Relaxed structures from a DFT study of InMe3 adsorbed on a free sheet of graphene

They can include metastable forms and reference structures, such as a clean host or a free molecule. Learned potentials proposed many of the starting structures, and made any amorphous part.

A slab (C53H9In), relaxed in r2SCAN+rVV10 with the first atom held:
63
Lattice="12.2736 0 0 -6.1368 10.6293 0 0 0 21" pbc="T T F"
C 0 0 5.001
C 2.455 0 5.01
C 4.909 0 5.02
C 7.364 0 5.02
C 9.819 0 5.01
C 0 1.417 5.012
C 2.455 1.417 5.015
C 4.91 1.417 5.017
C 7.364 1.417 5.016
C 9.819 1.417 5.014
C -1.228 2.126 5.016
C 1.227 2.126 5.016
C 3.682 2.126 5.016
C 6.137 2.126 5.012
C 8.591 2.126 5.015
C -1.227 3.543 5.021
C 1.227 3.543 5.021
C 3.682 3.543 5.013
C 6.137 3.543 5.002
C 8.592 3.543 5.012
C -2.455 4.252 5.018
C 0 4.252 5.023
C 2.455 4.252 5.018
C 4.909 4.25 5.005
C 7.364 4.25 5.004
C -2.454 5.669 5.015
C 0 5.669 5.023
C 2.454 5.669 5.014
C 4.907 5.668 5.009
C 7.366 5.667 5.008
C -3.681 6.378 5.004
C -1.227 6.378 5.02
C 1.227 6.378 5.019
C 3.681 6.378 5.003
C 6.137 6.377 5.014
C -3.682 7.795 4.998
C -1.227 7.795 5.019
C 1.227 7.795 5.019
C 3.682 7.795 4.998
C 6.137 7.797 5.002
C -4.909 8.504 4.995
C -2.455 8.503 5.01
C 0 8.503 5.022
C 2.455 8.503 5.009
C 4.908 8.504 4.996
C -4.909 9.921 5
C -2.455 9.92 5.015
C 0 9.921 5.022
C 2.455 9.92 5.014
C 4.909 9.921 5
H 5.327 3.763 7.887
H 7.103 3.814 7.897
H 3.423 6.86 7.877
H -3.447 7.011 7.884
H 4.269 8.424 7.894
H -4.382 8.523 7.877
In 6.138 6.397 8.183
C 6.2 4.229 8.344
C 4.23 7.429 8.338
C -4.29 7.537 8.334
H 6.202 3.973 9.407
H 3.998 7.544 9.4
H -4.068 7.678 9.395

A slab (C53H9In), relaxed in r2SCAN+rVV10 with the first atom held:
63
Lattice="12.2736 0 0 -6.1368 10.6293 0 0 0 21" pbc="T T F"
C 0 0 5.001
C 2.454 0 5.002
C 4.909 0 5.007
C 7.364 0 5.009
C 9.819 0 5.006
C 0 1.417 5.004
C 2.455 1.417 5.004
C 4.909 1.417 5.001
C 7.364 1.417 5.002
C 9.819 1.417 5.003
C -1.227 2.126 5.002
C 1.227 2.126 5.005
C 3.682 2.126 5.001
C 6.136 2.125 4.995
C 8.592 2.126 4.998
C -1.228 3.543 4.996
C 1.227 3.543 5.005
C 3.682 3.543 4.995
C 6.136 3.542 4.986
C 8.592 3.542 4.989
C 7.364 4.249 4.992
C -2.455 4.252 4.986
C 0 4.252 5.002
C 2.455 4.252 5.002
C 4.909 4.251 4.984
C -2.454 5.668 4.989
C 0 5.669 5.003
C 2.455 5.669 5.004
C 4.908 5.668 4.989
C 7.364 5.669 5.001
C -3.68 6.379 4.995
C -1.227 6.377 4.998
C 1.227 6.377 5.007
C 3.682 6.377 4.999
C 6.134 6.379 4.993
C -3.682 7.796 4.992
C -1.227 7.795 5.005
C 1.227 7.795 5.01
C 3.682 7.795 5.003
C 6.136 7.796 4.988
C -4.91 8.504 4.987
C -2.455 8.504 5
C 0 8.503 5.01
C 2.455 8.503 5.01
C 4.909 8.504 4.997
C -4.91 9.92 4.997
C -2.455 9.921 5.004
C 0 9.921 5.01
C 2.455 9.921 5.009
C 4.91 9.921 5.002
H 5.713 3.387 7.859
H 9.323 3.701 7.878
H 4.69 4.84 7.874
H -2.198 5.311 7.869
H 6.218 8.129 7.881
H -4.285 8.29 7.886
In 7.337 5.611 8.173
C 5.563 4.363 8.321
C 9.302 4.694 8.327
C 7.142 7.77 8.336
H 5.352 4.203 9.382
H 9.54 4.589 9.389
H 7.116 8.026 9.398
